Relaxed crystal structures

Ta2Te (P4/nmm), relaxed in PBEsol:
{"group": "P4/nmm", "origin": 2, "cell": {"a": 3.43, "c": 10.798}, "sites": [["Ta", "2c", 0.25, 0.25, 0.0703], ["Ta", "2c", 0.25, 0.25, 0.7883], ["Te", "2c", 0.25, 0.25, 0.3534]]}

TaPt (P4/nmm), relaxed in r2SCAN:
{"group": "P4/nmm", "origin": 2, "cell": {"a": 3.345, "c": 5.97}, "sites": [["Ta", "2c", 0.25, 0.25, 0.149], ["Pt", "2c", 0.25, 0.25, 0.6361]]}

Ta4RePt2 (I4/mmm), relaxed in r2SCAN:
{"group": "I4/mmm", "cell": {"a": 3.266, "c": 22.003}, "sites": [["Re", "2a", 0, 0, 0], ["Ta", "4e", 0, 0, 0.4293], ["Ta", "4e", 0, 0, 0.1509], ["Pt", "4e", 0, 0, 0.2887]]}

Ta5Re2Pt2 (I4/mmm), relaxed in r2SCAN:
{"group": "I4/mmm", "cell": {"a": 3.244, "c": 28.45}, "sites": [["Ta", "2a", 0, 0, 0], ["Re", "4e", 0, 0, 0.4443], ["Ta", "4e", 0, 0, 0.1103], ["Ta", "4e", 0, 0, 0.3276], ["Pt", "4e", 0, 0, 0.2196]]}

Ta3Pt2 (I4/mmm), relaxed in r2SCAN:
{"group": "I4/mmm", "cell": {"a": 3.337, "c": 15.219}, "sites": [["Ta", "2a", 0, 0, 0], ["Ta", "4e", 0, 0, 0.3907], ["Pt", "4e", 0, 0, 0.1961]]}

Ta5Pt2 (I4/mmm), relaxed in r2SCAN:
{"group": "I4/mmm", "cell": {"a": 3.343, "c": 21.662}, "sites": [["Ta", "2a", 0, 0, 0], ["Ta", "4e", 0, 0, 0.4273], ["Ta", "4e", 0, 0, 0.1522], ["Pt", "4e", 0, 0, 0.288]]}

Ta4RePt2 (P4/nmm), relaxed in r2SCAN:
{"group": "P4/nmm", "origin": 2, "cell": {"a": 3.268, "c": 21.967}, "sites": [["Ta", "2c", 0.25, 0.25, 0.0391], ["Re", "2c", 0.25, 0.25, 0.89], ["Ta", "2c", 0.25, 0.25, 0.1804], ["Ta", "2c", 0.25, 0.25, 0.7394], ["Pt", "2c", 0.25, 0.25, 0.3213], ["Pt", "2c", 0.25, 0.25, 0.6015], ["Ta", "2c", 0.25, 0.25, 0.4587]]}

Ta4RePt2 (P21/m), relaxed in r2SCAN:
{"group": "P2_1/m", "cell": {"a": 7.25, "b": 4.622, "c": 7.697, "beta": 115.5}, "sites": [["Ta", "2e", 0.0128, 0.25, 0.2402], ["Ta", "2e", 0.2954, 0.25, 0.664], ["Ta", "2e", 0.57, 0.25, 0.0991], ["Ta", "2e", 0.7229, 0.25, 0.8076], ["Re", "2e", 0.1446, 0.25, 0.9627], ["Pt", "2e", 0.4589, 0.25, 0.3883], ["Pt", "2e", 0.8945, 0.25, 0.5349]]}

Ta4RePt2 (I4/mmm), relaxed in PBEsol:
{"group": "I4/mmm", "cell": {"a": 3.255, "c": 21.787}, "sites": [["Re", "2a", 0, 0, 0], ["Ta", "4e", 0, 0, 0.429], ["Ta", "4e", 0, 0, 0.1507], ["Pt", "4e", 0, 0, 0.2882]]}
